Relaxed structures: P-1 In4Sn3O12(001) on Pnma SrCaGe(001)

2 cells of In4Sn3O12(001) on 2 of SrCaGe(001), with [110] along [100]; the film is strained by +4.0% and +0.2% in the plane and −2.3% along its normal. The learned potential PET-MAD placed the film on the substrate, for up to three pairs of terminations. DFT then relaxed up to 6 Å on each side of the interface, with the rest of the substrate held and the rest of the film rigid, and the same atoms of each slab alone.

The interface (20 Ca, 20 Ge, 32 In, 96 O, 24 Sn and 20 Sr atoms), relaxed in r2SCAN+rVV10:
212
Lattice="0 8.089 0 -9.8453 0 0 0 0 60.48" pbc="T T F"
Sr -6.151 3.718 7.375
Sr -1.229 3.718 7.375
Ge -8.616 1.967 8.209
Ge -3.693 1.967 8.209
Ca -8.62 7.097 8.192
Ca -3.697 7.097 8.192
Ca -6.154 1.132 9.676
Ca -1.231 1.132 9.676
Ge -6.159 6.144 9.811
Ge -1.236 6.144 9.811
Sr -8.615 3.943 10.608
Sr -3.693 3.943 10.608
Sr -8.614 7.968 11.88
Sr -3.691 7.968 11.88
Ge -6.153 2.159 12.566
Ge -1.231 2.159 12.566
Ca -6.153 5.239 12.856
Ca -1.231 5.239 12.856
Ca -8.615 2.85 14.209
Ca -3.692 2.85 14.209
Ge -8.615 5.931 14.5
Ge -3.692 5.931 14.5
Sr -6.153 0.174 15.164
Sr -1.231 0.174 15.164
Sr -6.153 4.219 16.459
Sr -1.231 4.219 16.459
Ge -8.615 1.886 17.124
Ge -3.692 1.886 17.124
Ca -8.615 6.894 17.414
Ca -3.692 6.894 17.414
Ca -6.153 1.195 18.767
Ca -1.231 1.195 18.767
Ge -6.153 6.203 19.057
Ge -1.231 6.203 19.057
Sr -8.615 3.87 19.722
Sr -3.692 3.87 19.722
Sr -8.615 7.915 21.017
Sr -3.692 7.915 21.017
Ge -6.153 2.159 21.681
Ge -1.231 2.159 21.681
Ca -6.153 5.239 21.972
Ca -1.231 5.239 21.972
Ca -8.615 2.85 23.325
Ca -3.692 2.85 23.325
Ge -8.615 5.931 23.615
Ge -3.692 5.931 23.615
Sr -1.269 0.208 24.237
Sr -6.113 0.096 24.423
Sr -6.099 4.234 25.415
Sr -1.239 3.804 25.901
Ge -3.737 1.895 26.144
Ge -8.65 1.711 26.232
Ca -8.799 6.731 26.432
Ca -3.435 7.133 26.857
Ge -6.221 6.373 27.588
Ca -6.092 1.2 27.881
Ge -1.081 5.594 28.548
Sr -4.172 4.257 28.688
Ca -0.266 0.7 28.881
Sr -8.089 3.859 28.957
O -5.873 2.768 29.458
O -9.603 2.407 30.155
O -4.654 5.983 30.212
In -6.658 6.905 30.28
O -8.67 7.849 30.432
In -1.577 3.418 30.496
O -3.24 1.919 30.821
O -8.121 5.205 30.917
Sn -0.145 6.356 31.052
Sn -5.179 2.308 31.287
O -6.595 0.976 31.604
O -1.785 5.185 31.75
In -8.955 1.403 31.901
O -0.912 8.085 31.945
In -4.072 5.649 32.091
O -5.613 3.954 32.325
O -1.262 2.588 32.531
O -6.274 6.54 32.484
Sn -2.493 0.978 32.769
Sn -7.457 4.912 32.827
O -4.4 1.712 33.232
O -8.345 3.115 33.179
O -9.343 5.857 33.161
O -3.462 7.29 33.259
In -6.152 0.26 33.594
In -1.192 4.397 33.644
O -8.354 0.589 33.824
O -3.408 4.679 33.903
In -4.903 3.356 34.633
O -1.72 0.648 34.659
O -6.72 4.641 34.72
In -9.803 7.401 34.663
Sn -8.341 2.367 35.123
O -6.342 1.817 35.229
O -0.457 3.238 35.241
Sn -3.416 6.422 35.157
O -5.407 7.247 35.227
O -1.405 5.905 35.273
O -9.471 0.957 36.243
O -3.627 2.323 36.206
O -4.548 5.001 36.243
O -8.55 6.367 36.206
Sn -1.618 1.806 36.342
Sn -6.541 5.85 36.342
O -8.198 3.561 36.783
O -3.276 7.606 36.783
In -5.063 0.807 36.884
In -0.14 4.852 36.884
O -1.655 3.549 37.599
O -6.578 7.594 37.599
In -3.907 3.826 37.888
In -8.83 7.871 37.888
O -1.501 0.982 38.235
O -5.568 2.393 38.22
O -6.424 5.027 38.235
O -0.645 6.438 38.22
Sn -7.418 3.267 38.666
Sn -2.495 7.312 38.666
O -8.526 1.569 39.03
O -3.603 5.614 39.03
O -4.289 0.2 39.227
O -9.212 4.245 39.227
In -1.016 2.725 39.483
In -5.939 6.769 39.483
O -3.287 2.948 39.772
O -8.21 6.992 39.772
Sn -4.804 1.776 40.512
O -6.598 2.951 40.521
Sn -9.727 5.82 40.512
O -1.675 6.996 40.521
In -8.275 0.809 41.038
In -3.353 4.854 41.038
O -6.184 0.288 41.193
O -0.445 1.738 41.208
O -1.262 4.332 41.193
O -5.368 5.783 41.208
O -3.717 0.681 42.09
O -4.534 3.275 42.075
O -8.64 4.725 42.09
O -9.457 7.319 42.075
In -1.625 0.159 42.244
In -6.547 4.203 42.244
O -8.231 2.058 42.763
Sn -0.174 3.238 42.767
O -3.308 6.103 42.763
Sn -5.097 7.283 42.767
O -1.691 2.067 43.509
O -6.614 6.111 43.509
In -3.959 2.286 43.797
In -8.881 6.33 43.797
O -5.61 0.766 44.06
O -0.688 4.81 44.06
O -6.303 3.443 44.251
O -1.38 7.487 44.251
Sn -7.408 1.745 44.617
Sn -2.485 5.79 44.617
O -3.48 4.03 45.046
O -8.403 8.075 45.046
O -9.256 2.613 45.067
O -4.334 6.658 45.067
In -1.072 1.184 45.392
In -5.995 5.229 45.392
O -3.323 1.463 45.684
O -8.246 5.508 45.684
In -4.841 0.16 46.393
In -9.763 4.205 46.393
O -6.63 1.448 46.501
O -1.708 5.493 46.501
Sn -3.359 3.207 46.94
Sn -8.282 7.252 46.94
O -0.432 0.01 47.037
O -5.355 4.055 47.037
O -1.352 2.688 47.077
O -6.274 6.733 47.077
O -4.496 1.8 48.042
O -8.498 3.166 48.005
O -9.419 5.844 48.042
O -3.575 7.21 48.005
Sn -6.485 2.642 48.161
Sn -1.563 6.687 48.161
O -8.106 0.425 48.512
O -3.183 4.47 48.512
In -0.109 1.621 48.64
In -5.032 5.665 48.64
O -1.597 0.326 49.47
O -6.52 4.371 49.47
In -3.762 0.621 49.654
In -8.685 4.666 49.654
O -0.617 3.304 49.929
O -5.54 7.348 49.929
O -6.42 1.889 50.09
O -1.498 5.934 50.09
Sn -7.415 0.158 50.422
Sn -2.493 4.203 50.422
O -3.55 2.467 50.613
O -8.473 6.512 50.613
O -9.19 1.069 50.9
O -4.267 5.113 50.9
In -5.797 3.471 51.474
In -0.874 7.515 51.474
O -8.387 3.854 51.771
O -3.464 7.899 51.771
Sn -0.146 2.672 51.888
Sn -5.069 6.717 51.888
O -1.813 3.776 52.308
O -6.736 7.821 52.308
O -1.244 1.199 52.732
In -3.185 1.907 52.665
O -6.166 5.243 52.732
In -8.108 5.952 52.665
O -5.028 2.486 53.097
O -0.105 6.53 53.097

The strained slab of P-1 In4Sn3O12(001) alone (32 In, 96 O and 24 Sn atoms), relaxed in r2SCAN+rVV10:
152
Lattice="0 8.089 0 -9.8453 0 0 0 0 36" pbc="T T F"
O -9.767 2.485 6.557
O -4.844 6.529 6.557
O -3.704 3.772 6.926
O -8.626 7.816 6.926
In -1.764 3.055 6.98
In -6.686 7.1 6.98
O -3.135 1.198 7.343
O -8.057 5.242 7.343
Sn -4.798 2.301 7.767
Sn -9.72 6.346 7.767
O -6.402 1.123 7.863
O -1.479 5.168 7.862
In -8.993 1.503 8.169
In -4.07 5.548 8.169
O -5.615 3.9 8.752
O -0.692 7.944 8.752
O -1.415 2.515 9.041
O -6.338 6.559 9.04
Sn -2.459 0.775 9.222
Sn -7.381 4.819 9.222
O -8.379 3.093 9.559
O -3.456 7.138 9.559
O -4.332 1.679 9.717
O -9.255 5.723 9.717
In -6.119 0.314 9.986
In -1.196 4.359 9.986
O -8.283 0.612 10.17
O -3.36 4.656 10.17
In -4.848 3.364 10.999
In -9.77 7.409 10.999
O -1.774 0.521 11.137
O -6.697 4.565 11.137
Sn -8.315 2.343 11.479
Sn -3.392 6.388 11.479
O -6.312 1.816 11.628
O -0.444 3.197 11.612
O -1.389 5.86 11.628
O -5.367 7.242 11.612
O -9.444 0.931 12.601
O -3.601 2.297 12.565
O -4.521 4.975 12.601
O -8.523 6.342 12.565
Sn -1.592 1.78 12.701
Sn -6.514 5.824 12.701
O -8.172 3.535 13.142
O -3.249 7.58 13.142
In -5.036 0.782 13.243
In -0.113 4.826 13.243
O -1.628 3.524 13.958
O -6.551 7.568 13.958
In -3.88 3.8 14.247
In -8.803 7.845 14.247
O -1.475 0.956 14.594
O -5.541 2.368 14.579
O -6.397 5.001 14.594
O -0.619 6.412 14.579
Sn -7.391 3.241 15.025
Sn -2.468 7.286 15.025
O -8.499 1.544 15.389
O -3.577 5.588 15.389
O -4.263 0.174 15.586
O -9.185 4.219 15.586
In -0.99 2.699 15.842
In -5.912 6.744 15.842
O -3.261 2.922 16.13
O -8.183 6.967 16.13
Sn -4.778 1.75 16.871
O -6.571 2.926 16.879
Sn -9.701 5.794 16.871
O -1.648 6.97 16.879
In -8.249 0.784 17.397
In -3.326 4.828 17.397
O -6.158 0.262 17.551
O -0.419 1.713 17.567
O -1.235 4.307 17.551
O -5.342 5.757 17.567
O -3.691 0.655 18.449
O -4.508 3.249 18.433
O -8.613 4.699 18.449
O -9.43 7.293 18.433
In -1.598 0.133 18.602
In -6.521 4.177 18.602
O -8.204 2.033 19.122
Sn -0.147 3.212 19.126
O -3.281 6.077 19.122
Sn -5.07 7.257 19.126
O -1.665 2.041 19.868
O -6.587 6.085 19.868
In -3.932 2.26 20.156
In -8.855 6.304 20.156
O -5.584 0.74 20.419
O -0.661 4.785 20.419
O -6.276 3.417 20.61
O -1.354 7.462 20.61
Sn -7.381 1.719 20.975
Sn -2.458 5.764 20.975
O -9.23 2.587 21.426
O -3.453 4.004 21.405
O -4.307 6.632 21.426
O -8.376 8.049 21.405
In -1.045 1.159 21.751
In -5.968 5.203 21.751
O -3.297 1.438 22.043
O -8.22 5.482 22.043
In -4.814 0.134 22.752
In -9.737 4.179 22.752
O -6.604 1.422 22.86
O -1.681 5.467 22.86
Sn -3.333 3.182 23.299
Sn -8.255 7.226 23.299
O -1.325 2.662 23.436
O -5.328 4.029 23.396
O -6.248 6.707 23.436
O -0.405 8.073 23.396
O -4.47 1.774 24.401
O -8.472 3.14 24.364
O -9.392 5.818 24.401
O -3.549 7.184 24.364
Sn -6.459 2.616 24.52
Sn -1.536 6.661 24.52
O -8.079 0.4 24.87
O -3.157 4.444 24.87
In -0.083 1.595 24.999
In -5.005 5.64 24.999
O -1.571 0.3 25.829
O -6.494 4.345 25.829
In -3.735 0.595 26.013
In -8.658 4.64 26.013
O -0.59 3.278 26.287
O -5.513 7.322 26.287
O -6.394 1.864 26.448
O -1.471 5.908 26.448
Sn -7.389 0.132 26.78
Sn -2.466 4.177 26.78
O -3.524 2.441 26.972
O -8.446 6.486 26.972
O -9.163 1.043 27.259
O -4.24 5.088 27.259
In -5.77 3.445 27.833
In -0.847 7.49 27.833
O -8.36 3.828 28.13
O -3.437 7.873 28.13
Sn -0.12 2.646 28.247
Sn -5.042 6.691 28.247
O -1.786 3.75 28.667
O -6.709 7.795 28.667
In -3.158 1.882 29.023
In -8.081 5.926 29.023
O -1.217 1.173 29.091
O -6.14 5.217 29.091
O -5.001 2.46 29.456
O -0.078 6.504 29.456

The interface (20 Ca, 20 Ge, 32 In, 96 O, 24 Sn and 20 Sr atoms), relaxed in r2SCAN+rVV10:
212
Lattice="0 8.089 0 -9.8453 0 0 0 0 60.48" pbc="T T F"
Sr -6.151 3.718 7.206
Sr -1.229 3.718 7.206
Ge -8.616 1.967 8.04
Ge -3.693 1.967 8.04
Ca -8.62 7.097 8.023
Ca -3.697 7.097 8.023
Ca -6.154 1.132 9.507
Ca -1.231 1.132 9.507
Ge -6.159 6.144 9.642
Ge -1.236 6.144 9.642
Sr -8.615 3.943 10.439
Sr -3.693 3.943 10.439
Sr -8.614 7.968 11.71
Sr -3.691 7.968 11.71
Ge -6.153 2.159 12.397
Ge -1.231 2.159 12.397
Ca -6.153 5.239 12.687
Ca -1.231 5.239 12.687
Ca -8.615 2.85 14.04
Ca -3.692 2.85 14.04
Ge -8.615 5.931 14.33
Ge -3.692 5.931 14.33
Sr -6.153 0.174 14.995
Sr -1.231 0.174 14.995
Sr -6.153 4.219 16.29
Sr -1.231 4.219 16.29
Ge -8.615 1.886 16.954
Ge -3.692 1.886 16.954
Ca -8.615 6.894 17.245
Ca -3.692 6.894 17.245
Ca -6.153 1.195 18.598
Ca -1.231 1.195 18.598
Ge -6.153 6.203 18.888
Ge -1.231 6.203 18.888
Sr -8.615 3.87 19.553
Sr -3.692 3.87 19.553
Sr -8.615 7.915 20.847
Sr -3.692 7.915 20.847
Ge -6.153 2.159 21.512
Ge -1.231 2.159 21.512
Ca -6.153 5.239 21.802
Ca -1.231 5.239 21.802
Ca -8.615 2.85 23.156
Ca -3.692 2.85 23.156
Ge -8.615 5.931 23.446
Ge -3.692 5.931 23.446
Sr -6.113 0.147 24.121
Sr -1.268 0.166 24.149
Sr -6.123 4.179 25.437
Sr -1.239 3.8 25.577
Ge -8.644 1.684 25.939
Ge -3.846 1.797 25.879
Ca -8.677 6.794 26.322
Ca -3.571 7.005 26.56
Ca -6.295 1.065 27.727
Ge -1.335 5.696 27.918
Ge -6.027 6.152 27.982
Sr -3.843 3.632 28.546
Sr -8.452 4.663 29.127
Ca -0.285 0.296 29.17
O -5.518 2.2 29.458
O -8.54 1.626 29.961
O -9.425 6.593 30.36
O -3.601 4.802 30.589
Sn -1.749 5.868 30.588
In -5.112 6.544 30.608
Sn -6.759 1.871 30.892
O -3.151 7.513 30.959
O -7.794 3.734 31.198
In -9.714 2.668 31.52
O -6.598 0.009 31.709
O -0.735 0.828 31.7
O -1.271 4.113 31.71
In -8.919 7.47 32.149
In -3.981 3.72 32.278
O -5.529 5.318 32.425
O -1.276 6.538 32.601
O -5.955 2.554 32.668
Sn -2.43 0.143 32.797
Sn -7.186 4.298 33.039
O -3.214 1.995 33.154
O -8.459 5.819 33.369
O -9.052 3.139 33.52
O -4.138 7.452 33.667
In -5.895 0.611 33.76
In -0.915 4.792 33.769
O -8.206 0.46 33.925
O -3.161 4.599 34.035
O -1.432 0.525 34.634
O -6.409 4.604 34.846
Sn -9.571 1.689 34.924
Sn -4.62 5.807 34.853
In -3.204 2.632 35.294
In -8.155 6.689 35.344
O -5.22 1.725 35.436
O -1.111 3.199 35.473
O -0.32 5.784 35.506
O -6.08 7.243 35.487
O -9.296 0.202 36.367
O -8.479 2.796 36.383
O -4.373 4.247 36.367
O -3.556 6.84 36.383
In -6.386 3.318 36.536
In -1.464 7.363 36.536
Sn -4.936 0.239 37.059
O -3.147 1.418 37.056
Sn -0.013 4.283 37.059
O -8.07 5.463 37.056
O -6.453 1.41 37.801
O -1.53 5.455 37.801
In -8.72 1.191 38.09
In -3.798 5.236 38.09
O -0.527 2.711 38.352
O -5.449 6.755 38.352
O -1.219 0.034 38.543
O -6.142 4.078 38.543
Sn -2.324 1.732 38.909
Sn -7.247 5.776 38.909
O -3.319 3.491 39.339
O -8.242 7.535 39.339
O -4.173 0.864 39.359
O -9.095 4.908 39.359
In -5.833 2.292 39.685
In -0.911 6.337 39.685
O -8.085 2.013 39.977
O -3.162 6.058 39.977
In -9.602 3.317 40.686
In -4.68 7.361 40.686
O -1.547 2.029 40.793
O -6.469 6.073 40.793
Sn -8.121 0.269 41.232
Sn -3.198 4.314 41.232
O -5.194 3.467 41.33
O -0.271 7.511 41.33
O -6.113 0.788 41.37
O -1.191 4.833 41.37
O -3.414 0.311 42.298
O -9.258 1.677 42.334
O -8.337 4.355 42.298
O -4.335 5.722 42.334
Sn -1.405 0.828 42.434
Sn -6.328 4.872 42.434
O -3.063 3.117 42.875
O -7.985 7.162 42.875
In -4.85 1.826 42.976
In -9.772 5.871 42.976
O -6.365 3.129 43.691
O -1.442 7.173 43.691
In -8.617 2.852 43.979
In -3.694 6.897 43.979
O -5.355 0.24 44.311
O -1.288 1.652 44.327
O -0.432 4.285 44.311
O -6.211 5.696 44.327
Sn -2.282 3.411 44.758
Sn -7.205 7.456 44.758
O -8.313 1.065 45.121
O -3.39 5.109 45.121
O -4.076 2.433 45.319
O -8.999 6.478 45.319
In -5.726 3.953 45.575
In -0.803 7.998 45.575
O -7.997 3.73 45.863
O -3.074 7.775 45.863
Sn -4.592 0.858 46.604
O -1.462 3.727 46.612
Sn -9.514 4.903 46.604
O -6.385 7.771 46.612
In -8.062 1.824 47.13
In -3.14 5.869 47.13
O -0.233 0.895 47.299
O -5.971 2.346 47.284
O -5.155 4.94 47.299
O -1.049 6.39 47.284
O -3.505 1.953 48.182
O -9.244 3.404 48.166
O -8.427 5.997 48.182
O -4.322 7.448 48.166
In -1.4 2.494 48.369
In -6.323 6.539 48.369
O -7.956 0.47 48.765
Sn -4.891 3.449 48.849
O -3.033 4.514 48.765
Sn -9.813 7.494 48.849
O -1.437 0.597 49.667
O -6.36 4.641 49.667
In -3.621 0.42 49.82
In -8.544 4.465 49.82
O -5.392 1.781 50.086
O -0.469 5.825 50.086
O -1.268 3.139 50.439
O -6.191 7.184 50.439
Sn -7.232 0.803 50.636
Sn -2.309 4.847 50.636
O -8.248 2.598 50.754
O -3.325 6.643 50.754
O -4.139 4.013 51.085
O -9.061 8.057 51.085
In -0.732 1.519 51.703
In -5.655 5.564 51.703
O -3.267 1.065 51.95
O -8.19 5.109 51.95
In -4.859 2.359 52.192
In -9.782 6.404 52.192
O -6.713 1.344 52.548
O -1.79 5.388 52.548
Sn -7.893 3.123 52.701
Sn -2.97 7.167 52.701
O -6.07 3.886 53.033
O -1.148 7.93 53.033
O -9.639 2.552 53.277
O -4.716 6.596 53.277

The strained slab of P-1 In4Sn3O12(001) alone (32 In, 96 O and 24 Sn atoms), relaxed in r2SCAN+rVV10:
152
Lattice="0 8.089 0 -9.8453 0 0 0 0 36" pbc="T T F"
O -4.817 2.645 6.575
O -9.74 6.689 6.575
O -8.378 1.311 6.816
O -3.455 5.356 6.816
Sn -6.561 2.077 7.148
Sn -1.639 6.122 7.148
O -7.731 3.857 7.296
O -2.808 7.901 7.296
In -9.585 2.846 7.654
In -4.663 6.891 7.654
O -6.256 0.092 7.895
O -1.333 4.136 7.895
In -3.871 3.686 8.146
In -8.793 7.73 8.146
O -0.472 1.196 8.76
O -5.394 5.24 8.76
O -6.216 2.598 9.092
O -1.293 6.642 9.092
Sn -2.297 0.354 9.203
Sn -7.22 4.398 9.203
O -3.343 2.055 9.399
O -8.266 6.1 9.399
O -9.055 3.413 9.754
O -4.133 7.457 9.754
In -5.906 0.731 10.021
In -0.983 4.775 10.021
O -8.092 0.555 10.168
O -3.17 4.6 10.168
Sn -9.564 1.738 10.983
Sn -4.641 5.783 10.983
O -1.573 0.678 11.073
O -6.495 4.723 11.073
In -3.207 2.693 11.473
In -8.129 6.738 11.473
O -5.198 1.775 11.682
O -1.109 3.246 11.658
O -0.275 5.819 11.682
O -6.031 7.291 11.658
O -9.296 0.239 12.53
O -8.479 2.833 12.546
O -4.373 4.283 12.53
O -3.556 6.877 12.546
In -6.386 3.355 12.699
In -1.463 7.399 12.699
Sn -4.935 0.275 13.223
O -3.147 1.455 13.219
Sn -0.013 4.32 13.223
O -8.069 5.5 13.219
O -6.453 1.447 13.965
O -1.53 5.491 13.965
In -8.72 1.228 14.253
In -3.797 5.272 14.253
O -0.526 2.748 14.515
O -5.449 6.792 14.515
O -1.219 0.07 14.707
O -6.142 4.115 14.707
Sn -2.323 1.768 15.072
Sn -7.246 5.813 15.072
O -4.172 0.9 15.523
O -3.318 3.528 15.502
O -9.095 4.945 15.523
O -8.241 7.572 15.502
In -5.833 2.329 15.848
In -0.91 6.373 15.848
O -8.085 2.05 16.14
O -3.162 6.095 16.14
In -9.602 3.353 16.849
In -4.679 7.398 16.849
O -1.546 2.065 16.956
O -6.469 6.11 16.956
Sn -8.12 0.306 17.396
Sn -3.198 4.351 17.396
O -6.113 0.825 17.533
O -5.193 3.503 17.493
O -1.19 4.87 17.533
O -0.271 7.548 17.493
O -3.414 0.347 18.461
O -9.257 1.714 18.497
O -8.337 4.392 18.461
O -4.335 5.758 18.497
Sn -1.405 0.865 18.597
Sn -6.328 4.909 18.597
O -3.062 3.154 19.038
O -7.985 7.198 19.038
In -4.849 1.863 19.139
In -9.772 5.907 19.139
O -6.364 3.166 19.854
O -1.442 7.21 19.854
In -8.616 2.889 20.143
In -3.694 6.933 20.143
O -5.355 0.277 20.475
O -1.288 1.688 20.49
O -0.432 4.321 20.475
O -6.21 5.733 20.49
Sn -2.282 3.448 20.921
Sn -7.204 7.492 20.921
O -8.313 1.101 21.284
O -3.39 5.146 21.284
O -4.076 2.47 21.482
O -8.999 6.515 21.482
In -5.726 3.99 21.738
In -0.803 8.034 21.738
O -7.997 3.767 22.026
O -3.074 7.811 22.026
Sn -4.591 0.895 22.767
O -1.462 3.763 22.775
Sn -9.514 4.939 22.767
O -6.384 7.808 22.775
In -8.062 1.861 23.293
In -3.139 5.905 23.293
O -5.971 2.382 23.447
O -1.048 6.427 23.447
O -0.232 0.932 23.463
O -5.155 4.977 23.463
O -3.504 1.99 24.345
O -9.244 3.44 24.329
O -8.427 6.034 24.345
O -4.321 7.485 24.329
In -1.4 2.531 24.532
In -6.322 6.575 24.532
O -7.955 0.506 24.928
O -3.033 4.551 24.928
Sn -4.89 3.486 25.013
Sn -9.813 7.53 25.013
O -1.437 0.633 25.83
O -6.359 4.678 25.83
In -3.62 0.457 25.983
In -8.543 4.501 25.983
O -5.391 1.817 26.249
O -0.469 5.862 26.249
O -1.267 3.176 26.603
O -6.19 7.22 26.603
Sn -7.232 0.839 26.8
Sn -2.309 4.884 26.8
O -8.248 2.635 26.918
O -3.325 6.679 26.918
O -9.061 0.005 27.248
O -4.138 4.049 27.248
In -0.732 1.556 27.866
In -5.654 5.6 27.866
O -3.267 1.101 28.114
O -8.189 5.146 28.114
In -4.859 2.396 28.355
In -9.782 6.44 28.355
O -6.713 1.38 28.711
O -1.79 5.425 28.711
Sn -7.892 3.16 28.864
Sn -2.97 7.204 28.864
O -6.07 3.922 29.196
O -1.147 7.967 29.196
O -9.638 2.589 29.44
O -4.716 6.633 29.44

The interface (20 Ca, 20 Ge, 32 In, 96 O, 24 Sn and 20 Sr atoms), relaxed in r2SCAN+rVV10:
212
Lattice="0 8.089 0 -9.8453 0 0 0 0 60.48" pbc="T T F"
Sr -6.151 3.718 7.182
Sr -1.229 3.718 7.182
Ge -8.616 1.967 8.016
Ge -3.693 1.967 8.016
Ca -8.62 7.097 7.999
Ca -3.697 7.097 7.999
Ca -6.154 1.132 9.482
Ca -1.231 1.132 9.482
Ge -6.159 6.144 9.618
Ge -1.236 6.144 9.618
Sr -8.615 3.943 10.415
Sr -3.693 3.943 10.415
Sr -8.614 7.968 11.686
Sr -3.691 7.968 11.686
Ge -6.153 2.159 12.373
Ge -1.231 2.159 12.373
Ca -6.153 5.239 12.663
Ca -1.231 5.239 12.663
Ca -8.615 2.85 14.016
Ca -3.692 2.85 14.016
Ge -8.615 5.931 14.306
Ge -3.692 5.931 14.306
Sr -6.153 0.174 14.971
Sr -1.231 0.174 14.971
Sr -6.153 4.219 16.266
Sr -1.231 4.219 16.266
Ge -8.615 1.886 16.93
Ge -3.692 1.886 16.93
Ca -8.615 6.894 17.221
Ca -3.692 6.894 17.221
Ca -6.153 1.195 18.574
Ca -1.231 1.195 18.574
Ge -6.153 6.203 18.864
Ge -1.231 6.203 18.864
Sr -8.615 3.87 19.529
Sr -3.692 3.87 19.529
Sr -8.615 7.915 20.823
Sr -3.692 7.915 20.823
Ge -6.153 2.159 21.488
Ge -1.231 2.159 21.488
Ca -6.153 5.239 21.778
Ca -1.231 5.239 21.778
Ca -8.615 2.85 23.132
Ca -3.692 2.85 23.132
Ge -8.615 5.931 23.422
Ge -3.692 5.931 23.422
Sr -6.118 0.121 24.081
Sr -1.247 0.18 24.073
Sr -6.259 4.266 25.261
Sr -1.147 3.789 25.593
Ge -3.663 1.694 25.822
Ge -8.541 1.835 26.03
Ca -8.753 6.911 26.378
Ca -3.468 6.93 26.544
Ca -6.082 1.021 27.461
Ge -6.171 6.147 27.767
Ge -1.262 5.793 28.041
Sr -4.093 3.661 28.26
Ca -0.96 0.628 28.947
Sr -8.168 3.912 28.924
O -5.578 1.868 29.362
O -0.047 5.481 29.677
In -1.526 3.634 30.122
In -6.711 7.413 30.084
O -8.854 0.011 30.283
O -3.788 3.697 30.572
O -1.869 7.936 30.913
O -7.236 3.382 31.13
Sn -5.355 2.449 31.261
Sn -0.331 6.678 31.302
O -5.819 6.333 31.707
O -6.591 0.79 31.839
In -8.602 1.603 31.794
O -0.725 2.56 31.838
In -3.865 5.425 31.796
O -1.728 5.124 31.869
O -4.165 1.326 32.627
O -9.094 5.468 32.664
O -9.8 0.029 32.806
In -2.038 0.942 32.781
O -5.099 3.903 32.781
In -7.074 4.797 32.87
Sn -0.612 3.989 33.44
O -3.764 6.774 33.388
Sn -5.516 7.944 33.429
O -8.58 2.89 33.462
O -2.157 2.804 34.098
O -7.038 6.77 34.104
In -4.411 2.993 34.5
In -9.272 7.056 34.485
O -6.051 1.48 34.658
O -1.104 5.578 34.691
O -1.888 0.164 34.839
O -6.731 4.163 34.947
Sn -7.832 2.477 35.308
Sn -2.915 6.529 35.275
O -8.836 0.708 35.699
O -9.69 3.336 35.72
O -3.913 4.753 35.699
O -4.767 7.38 35.72
In -1.505 1.907 36.045
In -6.428 5.951 36.045
O -3.757 2.186 36.337
O -8.679 6.23 36.337
In -5.274 0.882 37.046
In -0.351 4.927 37.046
O -7.064 2.17 37.154
O -2.141 6.215 37.154
Sn -3.792 3.93 37.593
Sn -8.715 7.974 37.593
O -0.865 0.733 37.69
O -1.785 3.41 37.73
O -5.788 4.777 37.69
O -6.708 7.455 37.73
O -4.929 2.522 38.694
O -8.931 3.888 38.658
O -0.007 6.566 38.694
O -4.009 7.933 38.658
Sn -6.923 3.371 38.794
Sn -2 7.415 38.794
O -8.579 1.082 39.235
O -3.657 5.127 39.235
In -0.521 2.373 39.336
In -5.444 6.417 39.336
O -2.036 1.07 40.051
O -6.959 5.114 40.051
In -4.288 1.347 40.34
In -9.211 5.391 40.34
O -6.805 2.547 40.687
O -1.027 3.959 40.672
O -1.883 6.592 40.687
O -5.949 8.003 40.672
Sn -7.799 0.788 41.118
Sn -2.876 4.832 41.118
O -3.985 3.135 41.482
O -8.907 7.179 41.482
O -9.593 1.766 41.679
O -4.671 5.81 41.679
In -1.398 0.245 41.935
In -6.32 4.29 41.935
O -3.669 0.469 42.223
O -8.591 4.513 42.223
O -6.979 0.472 42.972
Sn -0.263 3.341 42.964
O -2.056 4.517 42.972
Sn -5.186 7.385 42.964
In -3.734 2.375 43.49
In -8.656 6.419 43.49
O -1.643 1.853 43.644
O -6.566 5.898 43.644
O -5.75 3.304 43.66
O -0.827 7.348 43.66
O -4.916 0.795 44.526
O -9.021 2.246 44.542
O -9.838 4.84 44.526
O -4.099 6.291 44.542
In -6.929 1.724 44.695
In -2.006 5.768 44.695
Sn -0.555 0.759 45.219
O -3.689 3.623 45.215
Sn -5.478 4.803 45.219
O -8.612 7.668 45.215
O -6.995 3.632 45.961
O -2.073 7.676 45.961
In -9.263 3.851 46.249
In -4.34 7.895 46.249
O -1.069 2.331 46.512
O -5.992 6.376 46.512
O -6.684 0.964 46.703
O -1.762 5.008 46.703
Sn -2.866 3.31 47.068
Sn -7.789 7.355 47.068
O -9.638 0.134 47.519
O -3.861 1.551 47.498
O -4.715 4.178 47.519
O -8.784 5.596 47.498
In -6.376 2.749 47.844
In -1.453 6.794 47.844
O -8.626 3.021 48.133
O -3.703 7.066 48.133
In -0.308 1.731 48.853
In -5.23 5.775 48.853
O -2.061 3.058 48.965
O -6.984 7.102 48.965
Sn -3.794 0.701 49.359
Sn -8.717 4.746 49.359
O -5.736 1.587 49.461
O -0.813 5.631 49.461
O -1.768 0.242 49.565
O -6.69 4.287 49.565
O -8.863 0.679 50.392
O -3.94 4.724 50.392
O -9.817 3.365 50.529
O -4.894 7.41 50.529
Sn -6.863 0.2 50.67
Sn -1.94 4.245 50.67
O -3.68 1.865 51.01
O -8.603 5.909 51.01
In -5.38 3.219 51.056
In -0.457 7.264 51.056
O -6.887 1.942 51.803
O -1.964 5.986 51.803
In -8.942 2.307 52.14
In -4.019 6.351 52.14
O -0.597 0.795 52.525
O -2.018 3.309 52.524
O -5.52 4.84 52.525
O -6.941 7.353 52.524
Sn -2.509 1.413 52.59
Sn -7.431 5.457 52.59
O -8.452 3.988 53.308
O -3.529 8.032 53.308
